Relaxed structures: I4/m Nb4N5(100) on P63/mmc Ru(10-10)

2 cells of Nb4N5(100) on 5 of Ru(10-10), with [001] along [0001]; the film is strained by −0.2% and −1.7% in the plane and +0.9% along its normal. The learned potential PET-MAD placed the film on the substrate, for up to three pairs of terminations. DFT then relaxed up to 6 Å on each side of the interface, with the rest of the substrate held and the rest of the film rigid, and the same atoms of each slab alone.

The strained slab of I4/m Nb4N5(100) alone (40 N and 32 Nb atoms), relaxed in r2SCAN+rVV10:
72
Lattice="0 4.2669 0 -13.4958 0 0 0 0 26.88" pbc="T T F"
N -9.587 1.062 6.897
N -2.839 1.062 6.897
Nb -9.658 3.195 7.187
Nb -2.91 3.194 7.187
N -11.618 3.195 7.439
N -4.871 3.195 7.439
Nb -11.515 1.062 7.89
Nb -4.767 1.062 7.89
N -6.837 1.062 8.261
N -0.089 1.062 8.261
Nb -13.465 3.197 8.484
Nb -6.717 3.197 8.483
Nb -8.802 1.061 8.956
Nb -2.054 1.061 8.956
N -8.878 3.195 9.046
N -2.13 3.195 9.046
N -10.858 1.062 9.741
N -4.11 1.062 9.741
N -12.947 3.194 10.396
N -6.199 3.194 10.396
Nb -12.862 1.061 10.465
Nb -6.114 1.061 10.465
N -8.161 1.061 11.077
N -1.413 1.061 11.077
Nb -8.248 3.195 11.239
Nb -1.5 3.195 11.239
Nb -10.216 1.063 11.683
Nb -3.468 1.063 11.683
N -10.275 3.196 11.876
N -3.527 3.196 11.876
Nb -12.365 3.189 12.436
Nb -5.617 3.189 12.436
N -12.238 1.061 12.56
N -5.49 1.061 12.56
N -7.54 3.197 13.187
N -0.792 3.197 13.187
N -9.594 1.065 13.81
N -2.846 1.065 13.81
Nb -9.47 3.202 13.931
Nb -2.722 3.202 13.931
N -11.562 3.204 14.508
N -4.814 3.204 14.508
Nb -11.603 1.062 14.688
Nb -4.855 1.062 14.688
N -6.922 1.065 15.193
N -0.174 1.065 15.193
Nb -6.855 3.2 15.185
Nb -0.107 3.2 15.185
Nb -8.926 1.065 15.855
Nb -2.179 1.065 15.855
N -8.867 3.201 16.001
N -2.119 3.201 16.001
N -10.909 1.06 16.669
N -4.161 1.06 16.669
Nb -12.932 1.064 17.303
Nb -6.184 1.064 17.303
N -12.98 3.197 17.357
N -6.232 3.197 17.357
N -8.233 1.069 17.967
N -1.486 1.069 17.967
Nb -8.275 3.206 18.348
Nb -1.527 3.206 18.348
Nb -10.285 1.064 18.481
Nb -3.537 1.064 18.481
N -10.248 3.201 18.91
N -3.5 3.201 18.91
Nb -12.304 3.196 19.235
Nb -5.556 3.196 19.235
N -12.169 1.066 19.345
N -5.421 1.066 19.345
N -7.381 3.205 19.94
N -0.633 3.205 19.94

The interface (40 N, 32 Nb and 50 Ru atoms), relaxed in r2SCAN+rVV10:
122
Lattice="0 4.2669 0 -13.4958 0 0 0 0 38.4" pbc="T T F"
Ru -10.796 3.196 6.774
Ru -8.097 3.196 6.774
Ru -5.397 3.196 6.774
Ru -2.698 3.196 6.774
Ru 0.001 3.196 6.774
Ru -12.144 1.063 7.436
Ru -9.445 1.063 7.436
Ru -6.746 1.063 7.436
Ru -4.047 1.063 7.436
Ru -1.348 1.063 7.436
Ru -12.147 3.199 8.959
Ru -9.448 3.199 8.959
Ru -6.749 3.199 8.959
Ru -4.05 3.199 8.959
Ru -1.35 3.199 8.959
Ru -10.797 1.065 9.729
Ru -8.098 1.065 9.729
Ru -5.399 1.065 9.729
Ru -2.699 1.065 9.729
Ru 0 1.065 9.729
Ru -10.797 3.2 11.313
Ru -8.098 3.2 11.313
Ru -5.399 3.2 11.313
Ru -2.7 3.2 11.313
Ru -0.001 3.2 11.313
Ru -12.15 1.066 12.077
Ru -9.439 1.066 12.057
Ru -6.747 1.066 12.091
Ru -4.052 1.066 12.081
Ru -1.354 1.066 12.087
Ru -12.135 3.199 13.616
Ru -9.457 3.199 13.633
Ru -1.376 3.199 13.643
Ru -6.752 3.199 13.675
Ru -4.047 3.199 13.662
Ru -10.822 1.066 14.348
Ru -13.472 1.066 14.385
Ru -8.11 1.066 14.402
Ru -5.384 1.066 14.454
Ru -2.714 1.066 14.455
Ru -13.483 3.199 15.847
Ru -8.116 3.199 15.92
Ru -10.822 3.199 15.951
Ru -5.385 3.199 15.988
Ru -2.719 3.199 15.975
Ru -9.531 1.065 16.655
Ru -6.753 1.065 16.692
Ru -4.022 1.065 16.745
Ru -1.34 1.065 16.732
Ru -12.157 1.065 16.762
N -13.463 1.064 18.448
Nb -0.13 3.197 18.36
Nb -6.755 3.197 18.523
N -6.848 1.064 18.711
Nb -9.034 1.064 18.926
Nb -2.266 1.063 19.162
N -8.596 3.197 19.265
N -1.924 3.197 19.351
N -4.089 1.064 19.807
N -10.742 1.064 20.04
N -12.792 3.197 20.431
Nb -12.614 1.064 20.478
N -6.022 3.197 20.514
Nb -5.859 1.064 20.602
N -1.285 1.064 21.122
N -8.04 1.064 21.21
Nb -8.053 3.197 21.369
Nb -1.32 3.197 21.352
Nb -3.335 1.064 21.857
Nb -9.974 1.063 21.954
N -10.092 3.197 22.039
N -3.354 3.198 22.044
N -12.071 1.064 22.602
Nb -12.221 3.197 22.605
Nb -5.463 3.198 22.642
N -5.351 1.064 22.715
N -7.386 3.196 23.369
N -0.634 3.196 23.353
N -9.434 1.063 23.973
N -2.686 1.063 23.973
Nb -9.31 3.2 24.093
Nb -2.562 3.2 24.093
N -11.402 3.202 24.671
N -4.654 3.202 24.671
Nb -11.443 1.06 24.851
Nb -4.695 1.06 24.851
Nb -13.442 3.2 25.312
Nb -6.694 3.2 25.312
N -13.486 1.054 25.489
N -6.738 1.054 25.489
Nb -8.831 1.054 26.063
Nb -2.083 1.054 26.063
N -8.704 3.193 26.187
N -1.956 3.193 26.187
N -10.756 1.057 26.797
N -4.008 1.057 26.797
N -12.803 3.19 27.5
N -6.055 3.19 27.5
Nb -12.68 1.056 27.552
Nb -5.932 1.056 27.552
N -8.036 1.056 28.105
N -1.288 1.056 28.105
Nb -8.096 3.192 28.237
Nb -1.348 3.192 28.237
Nb -10.052 1.06 28.807
Nb -3.304 1.06 28.807
N -10.171 3.193 28.915
N -3.423 3.193 28.915
N -12.155 1.055 29.643
N -5.407 1.055 29.643
Nb -12.371 3.189 29.673
Nb -5.623 3.189 29.673
N -7.448 3.187 30.289
N -0.7 3.187 30.289
Nb -9.389 3.187 30.78
Nb -2.641 3.187 30.78
N -9.473 1.054 30.99
N -2.725 1.054 30.99
Nb -11.38 1.059 31.451
Nb -4.632 1.059 31.451
N -11.428 3.189 31.668
N -4.68 3.189 31.668

The strained slab of I4/m Nb4N5(100) alone (40 N and 32 Nb atoms), relaxed in r2SCAN+rVV10:
72
Lattice="0 4.2669 0 -13.4958 0 0 0 0 26.88" pbc="T T F"
N -6.774 1.062 6.77
N -0.026 1.062 6.77
Nb -6.816 3.195 7.036
Nb -0.068 3.195 7.036
N -8.753 3.195 7.52
N -2.005 3.195 7.52
Nb -8.765 1.062 7.684
Nb -2.017 1.062 7.684
N -10.737 1.062 8.165
N -3.989 1.062 8.165
Nb -12.505 1.062 8.894
Nb -5.757 1.062 8.894
N -12.874 3.195 8.859
N -6.127 3.195 8.859
N -8.026 1.062 9.607
N -1.278 1.062 9.607
Nb -8.183 3.195 9.711
Nb -1.435 3.195 9.711
Nb -10.14 1.062 10.201
Nb -3.392 1.062 10.201
N -10.158 3.195 10.414
N -3.41 3.195 10.414
Nb -12.25 3.196 10.973
Nb -5.502 3.196 10.973
N -12.159 1.062 11.067
N -5.411 1.062 11.067
N -7.452 3.194 11.716
N -0.704 3.194 11.716
N -9.497 1.061 12.333
N -2.749 1.061 12.333
Nb -9.373 3.198 12.453
Nb -2.625 3.198 12.453
N -11.465 3.199 13.03
N -4.717 3.199 13.03
Nb -11.506 1.057 13.21
Nb -4.758 1.057 13.21
Nb -6.757 3.198 13.672
Nb -0.009 3.198 13.672
N -6.801 1.051 13.849
N -0.053 1.051 13.849
Nb -8.894 1.051 14.422
Nb -2.146 1.051 14.422
N -8.767 3.19 14.546
N -2.019 3.19 14.546
N -10.819 1.055 15.156
N -4.071 1.055 15.156
Nb -12.743 1.054 15.912
Nb -5.995 1.054 15.912
N -12.866 3.188 15.86
N -6.118 3.188 15.86
N -8.098 1.054 16.465
N -1.351 1.054 16.465
Nb -8.159 3.189 16.597
Nb -1.411 3.189 16.597
Nb -10.115 1.058 17.166
Nb -3.367 1.058 17.166
N -10.234 3.191 17.274
N -3.486 3.191 17.274
N -12.218 1.053 18.003
N -5.47 1.053 18.003
Nb -12.434 3.187 18.032
Nb -5.686 3.187 18.032
N -7.511 3.185 18.649
N -0.763 3.185 18.649
Nb -9.452 3.184 19.139
Nb -2.704 3.184 19.139
N -9.536 1.051 19.349
N -2.788 1.051 19.349
Nb -11.443 1.057 19.81
Nb -4.695 1.057 19.81
N -11.491 3.187 20.027
N -4.743 3.187 20.027

The interface (40 N, 32 Nb and 50 Ru atoms), relaxed in r2SCAN+rVV10:
122
Lattice="0 4.2669 0 -13.4958 0 0 0 0 38.4" pbc="T T F"
Ru -10.796 3.196 7.105
Ru -8.097 3.196 7.105
Ru -5.397 3.196 7.105
Ru -2.698 3.196 7.105
Ru 0.001 3.196 7.105
Ru -12.144 1.063 7.767
Ru -9.445 1.063 7.767
Ru -6.746 1.063 7.767
Ru -4.047 1.063 7.767
Ru -1.348 1.063 7.767
Ru -12.147 3.199 9.29
Ru -9.448 3.199 9.29
Ru -6.749 3.199 9.29
Ru -4.05 3.199 9.29
Ru -1.35 3.199 9.29
Ru -10.797 1.065 10.06
Ru -8.098 1.065 10.06
Ru -5.399 1.065 10.06
Ru -2.699 1.065 10.06
Ru 0 1.065 10.06
Ru -10.797 3.2 11.644
Ru -8.098 3.2 11.644
Ru -5.399 3.2 11.644
Ru -2.7 3.2 11.644
Ru -0.001 3.2 11.644
Ru -12.149 1.066 12.424
Ru -9.446 1.067 12.411
Ru -6.75 1.068 12.393
Ru -4.04 1.066 12.431
Ru -1.351 1.066 12.42
Ru -12.18 3.195 13.985
Ru -9.442 3.206 13.955
Ru -6.749 3.202 13.966
Ru -4.057 3.195 13.983
Ru -1.339 3.2 13.998
Ru -10.77 1.067 14.704
Ru -8.112 1.055 14.677
Ru -5.413 1.071 14.721
Ru -2.699 1.064 14.788
Ru -0.003 1.065 14.789
Ru -10.787 3.202 16.191
Ru -5.387 3.193 16.229
Ru -13.459 3.186 16.276
Ru -8.089 3.217 16.274
Ru -2.644 3.198 16.344
Ru -4.074 1.045 17.031
Ru -6.794 1.105 17.036
Ru -12.062 1.034 17.089
Ru -9.442 1.128 17.114
Ru -1.269 1.081 17.175
N -8.154 2.346 18.09
N -1.84 3.073 18.148
N -10.68 0.928 18.806
Nb -10.891 3.085 18.772
Nb -4.025 3.103 18.849
N -3.931 0.961 19.03
Nb -6.036 0.971 19.348
N -12.696 3.089 19.635
N -5.912 3.109 19.577
Nb -12.76 0.93 19.67
Nb -7.901 3.079 20.022
Nb -1.23 3.069 19.982
N -7.965 0.919 20.352
N -1.256 0.941 20.373
N -9.95 3.072 20.815
N -3.201 3.087 20.897
Nb -10.112 0.945 20.96
Nb -3.401 0.958 21.077
N -5.306 0.949 21.597
N -12.044 0.953 21.637
N -7.382 3.074 22.26
N -0.633 3.079 22.293
Nb -7.124 0.935 22.379
Nb -0.452 0.947 22.394
N -9.288 0.94 22.965
N -2.524 0.947 23.048
Nb -9.378 3.076 23.056
Nb -2.641 3.082 23.099
Nb -11.335 0.944 23.615
Nb -4.605 0.947 23.63
N -11.403 3.075 23.788
N -4.655 3.075 23.788
Nb -6.748 3.075 24.362
Nb -0.001 3.075 24.362
N -13.37 0.947 24.486
N -6.622 0.947 24.486
N -8.671 3.083 25.112
N -1.923 3.083 25.112
N -10.725 0.951 25.736
N -3.977 0.951 25.736
Nb -10.601 3.088 25.856
Nb -3.853 3.088 25.856
N -12.718 3.082 26.419
N -5.97 3.082 26.419
Nb -12.761 0.949 26.58
Nb -6.013 0.949 26.58
Nb -7.997 3.086 27.125
Nb -1.249 3.086 27.125
N -8.055 0.951 27.155
N -1.307 0.951 27.155
Nb -10.087 0.953 27.803
Nb -3.339 0.953 27.803
N -10.092 3.085 27.916
N -3.345 3.085 27.916
N -12.099 0.946 28.561
N -5.351 0.946 28.561
Nb -7.377 0.95 29.275
Nb -0.629 0.95 29.275
N -7.32 3.082 29.265
N -0.572 3.082 29.265
Nb -9.508 3.083 29.811
Nb -2.76 3.083 29.811
N -9.4 0.95 30.006
N -2.652 0.95 30.006
Nb -11.467 0.948 30.397
Nb -4.719 0.948 30.397
N -11.389 3.083 30.743
N -4.641 3.083 30.743
Nb -13.327 3.086 31.128
Nb -6.579 3.086 31.128
N -13.369 0.954 31.356
N -6.621 0.954 31.356

The strained slab of I4/m Nb4N5(100) alone (40 N and 32 Nb atoms), relaxed in r2SCAN+rVV10:
72
Lattice="0 4.2669 0 -13.4958 0 0 0 0 26.88" pbc="T T F"
N -8.775 2.937 6.922
N -2.027 2.937 6.922
N -10.759 0.803 7.435
N -4.011 0.803 7.435
Nb -10.614 2.937 7.561
Nb -3.866 2.937 7.561
N -12.644 2.936 8.036
N -5.896 2.936 8.036
Nb -12.61 0.803 8.393
Nb -5.863 0.803 8.393
Nb -7.898 2.936 8.525
Nb -1.15 2.936 8.525
N -7.931 0.803 8.906
N -1.183 0.803 8.906
Nb -9.983 0.803 9.49
Nb -3.236 0.803 9.49
N -9.905 2.937 9.502
N -3.157 2.937 9.502
N -11.965 0.803 10.232
N -5.217 0.803 10.232
N -7.321 2.937 10.863
N -0.574 2.937 10.863
Nb -7.199 0.803 10.989
Nb -0.452 0.803 10.989
N -9.253 0.804 11.579
N -2.505 0.804 11.58
Nb -9.286 2.938 11.753
Nb -2.538 2.937 11.753
Nb -11.3 0.803 12.21
Nb -4.553 0.803 12.21
N -11.352 2.934 12.374
N -4.604 2.934 12.374
Nb -13.445 2.934 12.948
Nb -6.697 2.934 12.948
N -13.318 0.806 13.072
N -6.57 0.806 13.072
N -8.62 2.942 13.698
N -1.872 2.942 13.698
N -10.674 0.81 14.322
N -3.926 0.81 14.322
Nb -10.55 2.947 14.442
Nb -3.802 2.947 14.442
N -12.667 2.941 15.005
N -5.919 2.941 15.005
Nb -12.71 0.808 15.166
Nb -5.962 0.808 15.166
N -8.004 0.81 15.742
N -1.256 0.81 15.742
Nb -7.946 2.944 15.711
Nb -1.198 2.944 15.711
Nb -10.035 0.811 16.39
Nb -3.288 0.811 16.39
N -10.041 2.944 16.502
N -3.293 2.944 16.502
N -12.048 0.805 17.147
N -5.3 0.805 17.147
Nb -7.325 0.808 17.861
Nb -0.578 0.808 17.861
N -7.269 2.941 17.851
N -0.521 2.941 17.851
Nb -9.457 2.942 18.397
Nb -2.709 2.942 18.397
N -9.349 0.809 18.592
N -2.601 0.809 18.592
Nb -11.415 0.807 18.983
Nb -4.668 0.807 18.983
N -11.338 2.942 19.329
N -4.59 2.942 19.329
Nb -13.275 2.945 19.715
Nb -6.527 2.945 19.715
N -13.317 0.813 19.943
N -6.569 0.813 19.943
